Relaxed structures: R-3m NaRhO2(0001) on P3221 SiO2(10-10)

6 cells of NaRhO2(0001) on 2 of SiO2(10-10), with [1-100] along [0001]; the film is strained by +4.5% and −0.1% in the plane and −2.0% along its normal. The learned potential PET-MAD placed the film on the substrate, for up to three pairs of terminations. DFT then relaxed up to 6 Å on each side of the interface, with the rest of the substrate held and the rest of the film rigid, and the same atoms of each slab alone.

The interface (24 Na, 108 O, 24 Rh and 30 Si atoms), relaxed in r2SCAN+rVV10:
186
Lattice="0 5.3827 0 -9.748 0 0 0 0 53.76" pbc="T T F"
O -8.764 3.945 6.752
O -3.89 3.945 6.752
O -6.995 0.761 6.99
O -2.122 0.761 6.99
Si -8.28 5.165 7.541
Si -3.406 5.165 7.541
O -9.342 1.032 7.847
O -4.468 1.032 7.847
Si -5.91 1.584 7.759
Si -1.036 1.584 7.759
O -6.19 2.802 8.703
O -1.316 2.802 8.703
O -7.778 4.863 9.105
O -2.904 4.863 9.105
Si -7.112 3.586 9.801
Si -2.238 3.586 9.801
O -8.122 2.469 10.376
O -3.248 2.469 10.376
O -6.176 4.16 10.987
O -1.302 4.16 10.987
O -5.216 1.18 11.51
O -0.342 1.18 11.51
Si -8.619 1.802 11.755
Si -3.745 1.802 11.755
Si -6.179 0 12.056
Si -1.305 0 12.056
O -7.656 0.604 12.282
O -2.782 0.604 12.282
O -8.641 2.984 12.85
O -3.767 2.984 12.85
O -5.636 4.779 13.448
O -0.762 4.779 13.448
Si -9.575 3.588 14.016
Si -4.701 3.588 14.016
O -5.636 2.398 14.585
O -0.762 2.398 14.585
O -8.641 4.193 15.183
O -3.767 4.193 15.183
O -7.656 1.19 15.751
O -2.782 1.19 15.751
Si -6.179 1.794 15.977
Si -1.305 1.794 15.977
Si -8.616 0 16.277
Si -3.742 0 16.277
O -5.219 0.604 16.503
O -0.345 0.604 16.503
O -6.204 2.984 17.071
O -1.33 2.984 17.071
O -8.073 4.779 17.669
O -3.199 4.779 17.669
Si -7.138 3.588 18.237
Si -2.264 3.588 18.237
O -8.073 2.398 18.806
O -3.199 2.398 18.806
O -6.204 4.193 19.404
O -1.33 4.193 19.404
O -5.219 1.19 19.972
O -0.345 1.19 19.972
Si -8.616 1.794 20.198
Si -3.742 1.794 20.198
Si -6.179 0 20.498
Si -1.305 0 20.498
O -7.656 0.604 20.724
O -2.782 0.604 20.724
O -8.641 2.984 21.292
O -3.767 2.984 21.292
O -5.669 4.766 21.893
O -0.689 4.815 21.886
Si -4.759 3.541 22.413
Si -9.66 3.519 22.458
O -5.685 2.246 22.727
O -1.049 2.489 22.994
O -3.949 4.08 23.689
O -7.824 1.13 23.829
O -8.76 3.858 23.765
O -3.042 1.12 24.031
Si -6.319 1.737 24.097
Si -1.677 1.901 24.38
Si -3.971 5.358 24.699
O -5.493 0.557 24.813
O -0.644 0.674 24.805
O -6.534 3.082 25.013
Si -8.83 0.866 25.072
Si -8.079 3.53 25.203
O -1.743 2.957 25.608
O -8.251 4.973 25.94
O -8.723 2.238 25.979
O -3.522 4.793 26.139
O -3.981 2.131 26.566
Si -2.989 3.315 26.738
Na -5.415 0.66 27.43
Na -2.294 0.667 27.515
Na -8.719 0.356 27.877
O -2.434 3.727 28.25
O -0.636 1.186 28.977
O -7.101 1.165 29.072
O -3.919 1.15 29.056
O -8.717 3.867 29.074
O -5.552 3.876 29.066
Rh -2.284 2.055 29.9
Rh -3.926 4.725 29.933
Rh -8.758 2.07 29.995
Rh -5.506 2.058 30.004
Rh -7.12 4.732 30.04
Rh -0.609 4.742 29.957
O -2.25 0.274 30.905
O -3.858 2.922 30.932
O -0.663 2.94 30.919
O -8.838 0.234 30.982
O -5.426 0.216 31.009
O -7.144 2.911 31.019
Na -2.265 3.831 32.437
Na -7.128 1.118 32.469
Na -3.865 1.134 32.458
Na -0.654 1.144 32.458
Na -8.767 3.811 32.47
Na -5.5 3.802 32.472
O -8.758 2.014 33.956
O -5.509 2.014 33.956
O -2.26 2.014 33.956
O -7.134 4.706 33.956
O -3.884 4.706 33.956
O -0.635 4.706 33.956
Rh -8.758 0.2 34.945
Rh -5.509 0.2 34.945
Rh -2.259 0.2 34.945
Rh -7.133 2.892 34.945
Rh -3.884 2.892 34.945
Rh -0.635 2.892 34.945
O -7.133 1.078 35.934
O -3.884 1.078 35.934
O -0.635 1.078 35.934
O -8.758 3.769 35.934
O -5.509 3.769 35.934
O -2.259 3.769 35.934
Na -8.758 1.995 37.421
Na -5.509 1.995 37.421
Na -2.26 1.995 37.421
Na -7.133 4.686 37.421
Na -3.884 4.686 37.421
Na -0.635 4.686 37.421
O -8.758 0.22 38.908
O -5.509 0.22 38.908
O -2.26 0.22 38.908
O -7.134 2.911 38.908
O -3.884 2.911 38.908
O -0.635 2.911 38.908
Rh -7.133 1.097 39.898
Rh -3.884 1.097 39.898
Rh -0.635 1.097 39.898
Rh -8.758 3.789 39.898
Rh -5.509 3.789 39.898
Rh -2.259 3.789 39.898
O -8.758 1.975 40.887
O -5.509 1.975 40.887
O -2.259 1.975 40.887
O -7.133 4.667 40.887
O -3.884 4.667 40.887
O -0.635 4.667 40.887
Na -8.754 0.175 42.357
Na -5.505 0.175 42.357
Na -2.256 0.175 42.357
Na -7.131 2.867 42.36
Na -3.882 2.867 42.36
Na -0.632 2.867 42.36
O -7.134 1.052 43.828
O -3.885 1.052 43.828
O -0.635 1.052 43.828
O -8.76 3.775 43.836
O -5.511 3.775 43.836
O -2.261 3.775 43.836
Rh -8.758 1.952 44.806
Rh -5.509 1.952 44.806
Rh -2.259 1.952 44.806
Rh -7.133 4.621 44.849
Rh -3.884 4.621 44.849
Rh -0.635 4.621 44.849
O -8.758 0.135 45.846
O -5.509 0.135 45.846
O -2.259 0.135 45.846
O -7.133 2.806 45.794
O -3.884 2.806 45.794
O -0.634 2.806 45.794
Na -7.13 1.027 47.095
Na -3.881 1.027 47.095
Na -0.631 1.027 47.095

The strained slab of R-3m NaRhO2(0001) alone (24 Na, 48 O and 24 Rh atoms), relaxed in r2SCAN+rVV10:
96
Lattice="0 5.3827 0 -9.748 0 0 0 0 33.6" pbc="T T F"
Na -8.772 0.307 7.127
Na -5.523 0.307 7.127
Na -2.273 0.307 7.127
O -7.147 1.187 8.353
O -3.898 1.187 8.353
O -0.649 1.187 8.353
O -8.772 3.889 8.389
O -5.523 3.889 8.389
O -2.273 3.889 8.389
Rh -8.772 2.081 9.341
Rh -5.523 2.081 9.341
Rh -2.273 2.081 9.341
Rh -7.147 4.75 9.366
Rh -3.898 4.75 9.366
Rh -0.649 4.75 9.366
O -8.772 0.262 10.347
O -5.523 0.262 10.347
O -2.273 0.262 10.347
O -7.147 2.935 10.341
O -3.898 2.935 10.341
O -0.649 2.935 10.341
Na -7.147 1.14 11.837
Na -3.898 1.14 11.837
Na -0.649 1.14 11.837
Na -8.772 3.835 11.84
Na -5.523 3.835 11.84
Na -2.273 3.835 11.84
O -8.772 2.031 13.335
O -5.523 2.031 13.335
O -2.274 2.031 13.335
O -7.148 4.723 13.335
O -3.898 4.723 13.335
O -0.649 4.723 13.335
Rh -8.772 0.217 14.324
Rh -5.522 0.217 14.324
Rh -2.273 0.217 14.324
Rh -7.147 2.908 14.324
Rh -3.898 2.908 14.324
Rh -0.648 2.908 14.324
O -7.147 1.095 15.313
O -3.898 1.095 15.313
O -0.649 1.095 15.313
O -8.772 3.786 15.313
O -5.523 3.786 15.313
O -2.273 3.786 15.313
Na -8.772 2.012 16.8
Na -5.523 2.012 16.8
Na -2.273 2.012 16.8
Na -7.147 4.703 16.8
Na -3.898 4.703 16.8
Na -0.649 4.703 16.8
O -8.772 0.237 18.287
O -5.523 0.237 18.287
O -2.274 0.237 18.287
O -7.148 2.928 18.287
O -3.898 2.928 18.287
O -0.649 2.928 18.287
Rh -7.147 1.114 19.276
Rh -3.898 1.114 19.276
Rh -0.648 1.114 19.276
Rh -8.772 3.805 19.276
Rh -5.522 3.805 19.276
Rh -2.273 3.805 19.276
O -8.772 1.992 20.266
O -5.523 1.992 20.266
O -2.273 1.992 20.266
O -7.147 4.683 20.266
O -3.898 4.683 20.266
O -0.649 4.683 20.266
Na -8.768 0.192 21.736
Na -5.519 0.192 21.736
Na -2.269 0.192 21.736
Na -7.145 2.883 21.739
Na -3.896 2.883 21.739
Na -0.646 2.883 21.739
O -7.148 1.069 23.207
O -3.898 1.069 23.207
O -0.649 1.069 23.207
O -8.774 3.792 23.214
O -5.524 3.792 23.214
O -2.275 3.792 23.214
Rh -8.772 1.969 24.185
Rh -5.523 1.969 24.185
Rh -2.273 1.969 24.185
Rh -7.147 4.638 24.227
Rh -3.898 4.638 24.227
Rh -0.648 4.638 24.227
O -8.772 0.151 25.224
O -5.523 0.151 25.224
O -2.273 0.151 25.224
O -7.147 2.823 25.172
O -3.898 2.823 25.172
O -0.648 2.823 25.172
Na -7.144 1.044 26.473
Na -3.894 1.044 26.473
Na -0.645 1.044 26.473

The interface (24 Na, 108 O, 24 Rh and 30 Si atoms), relaxed in r2SCAN+rVV10:
186
Lattice="0 5.3827 0 -9.748 0 0 0 0 56" pbc="T T F"
O -5.275 4.505 6.831
O -0.401 4.505 6.831
Si -4.905 3.753 8.082
Si -0.031 3.753 8.082
O -5.613 2.419 8.624
O -0.739 2.419 8.624
O -8.673 4.196 9.178
O -3.799 4.196 9.178
O -7.62 1.178 9.768
O -2.746 1.178 9.768
Si -6.153 1.794 10.014
Si -1.279 1.794 10.014
Si -8.588 5.38 10.29
Si -3.714 5.38 10.29
O -5.193 0.599 10.52
O -0.319 0.599 10.52
O -6.186 2.972 11.116
O -1.312 2.972 11.116
O -8.052 4.76 11.673
O -3.178 4.76 11.673
Si -7.129 3.579 12.277
Si -2.255 3.579 12.277
O -8.072 2.396 12.841
O -3.198 2.396 12.841
O -6.204 4.193 13.441
O -1.33 4.193 13.441
O -5.219 1.19 14.01
O -0.345 1.19 14.01
Si -8.616 1.794 14.236
Si -3.742 1.794 14.236
Si -6.179 0 14.536
Si -1.305 0 14.536
O -7.656 0.604 14.761
O -2.782 0.604 14.761
O -8.641 2.984 15.33
O -3.767 2.984 15.33
O -5.636 4.779 15.928
O -0.762 4.779 15.928
Si -9.575 3.588 16.496
Si -4.701 3.588 16.496
O -5.636 2.398 17.064
O -0.762 2.398 17.064
O -8.641 4.193 17.662
O -3.767 4.193 17.662
O -7.656 1.19 18.231
O -2.782 1.19 18.231
Si -6.179 1.794 18.456
Si -1.305 1.794 18.456
Si -8.616 0 18.757
Si -3.742 0 18.757
O -5.219 0.604 18.983
O -0.345 0.604 18.983
O -6.204 2.984 19.551
O -1.33 2.984 19.551
O -8.073 4.779 20.149
O -3.199 4.779 20.149
Si -7.138 3.588 20.717
Si -2.264 3.588 20.717
O -8.073 2.398 21.285
O -3.199 2.398 21.285
O -6.204 4.193 21.883
O -1.33 4.193 21.883
O -5.219 1.19 22.452
O -0.345 1.19 22.452
Si -8.616 1.794 22.677
Si -3.742 1.794 22.677
Si -6.166 0 22.982
Si -1.323 5.36 22.982
O -7.662 0.603 23.21
O -2.775 0.611 23.213
O -3.752 3.014 23.721
O -8.575 3.005 23.792
O -0.872 4.597 24.352
O -5.604 4.813 24.36
Si -4.614 3.659 24.934
Si -9.412 3.725 24.964
O -5.565 2.517 25.541
O -0.082 2.32 25.884
O -3.541 4.29 25.947
O -8.648 4.858 25.867
O -2.577 1.257 26.528
Si -8.829 0.933 26.584
O -7.475 1.594 26.992
Si -5.848 2.007 27.073
Si -3.561 0.026 27.157
O -5.101 0.571 27.2
Si -1.339 1.986 27.244
O -0.229 0.82 27.721
O -1.535 3.24 28.11
O -5.519 3.052 28.177
Na -3.588 3.466 29.378
Na -0.47 4.5 29.53
Na -6.735 4.029 29.666
O -8.475 4.886 31.108
O -6.846 2.217 31.186
O -3.597 2.195 31.216
O -0.358 2.219 31.182
O -5.205 4.876 31.17
O -1.994 4.887 31.172
Rh -6.845 0.398 32.078
Rh -3.601 0.383 32.1
Rh -0.354 0.404 32.086
Rh -8.479 3.079 32.09
Rh -5.222 3.072 32.117
Rh -1.973 3.075 32.108
O -5.234 1.248 33.09
O -8.473 1.259 33.07
O -1.967 1.257 33.092
O -6.854 3.969 33.073
O -3.598 3.955 33.098
O -0.347 3.969 33.076
Na -3.599 2.15 34.584
Na -6.853 2.155 34.577
Na -0.347 2.158 34.58
Na -8.473 4.847 34.576
Na -5.227 4.843 34.584
Na -1.973 4.844 34.583
O -6.849 0.351 36.081
O -3.6 0.351 36.081
O -0.35 0.351 36.081
O -8.474 3.042 36.081
O -5.224 3.042 36.081
O -1.975 3.042 36.081
Rh -8.473 1.228 37.07
Rh -5.224 1.228 37.07
Rh -1.975 1.228 37.07
Rh -6.849 3.92 37.07
Rh -3.599 3.92 37.07
Rh -0.35 3.92 37.07
O -6.849 2.106 38.059
O -3.599 2.106 38.059
O -0.35 2.106 38.059
O -8.473 4.798 38.059
O -5.224 4.798 38.059
O -1.975 4.798 38.059
Na -6.849 0.331 39.546
Na -3.6 0.331 39.546
Na -0.35 0.331 39.546
Na -8.474 3.023 39.546
Na -5.224 3.023 39.546
Na -1.975 3.023 39.546
O -8.474 1.248 41.033
O -5.224 1.248 41.033
O -1.975 1.248 41.033
O -6.849 3.939 41.033
O -3.6 3.939 41.033
O -0.35 3.939 41.033
Rh -6.849 2.125 42.022
Rh -3.599 2.125 42.022
Rh -0.35 2.125 42.022
Rh -8.473 4.817 42.022
Rh -5.224 4.817 42.022
Rh -1.975 4.817 42.022
O -6.849 0.312 43.012
O -3.599 0.312 43.012
O -0.35 0.312 43.012
O -8.473 3.003 43.012
O -5.224 3.003 43.012
O -1.975 3.003 43.012
Na -8.471 1.203 44.485
Na -5.222 1.203 44.485
Na -1.973 1.203 44.485
Na -6.845 3.894 44.482
Na -3.596 3.894 44.482
Na -0.346 3.894 44.482
O -6.851 2.112 45.96
O -3.601 2.112 45.96
O -0.352 2.112 45.96
O -8.474 4.772 45.953
O -5.225 4.772 45.953
O -1.975 4.772 45.953
Rh -6.849 0.289 46.931
Rh -3.599 0.289 46.931
Rh -0.35 0.289 46.931
Rh -8.473 2.958 46.973
Rh -5.224 2.958 46.973
Rh -1.975 2.958 46.973
O -8.473 1.143 47.918
O -5.224 1.143 47.918
O -1.974 1.143 47.918
O -6.849 3.854 47.97
O -3.599 3.854 47.97
O -0.35 3.854 47.97
Na -8.47 4.746 49.219
Na -5.221 4.746 49.219
Na -1.971 4.746 49.219
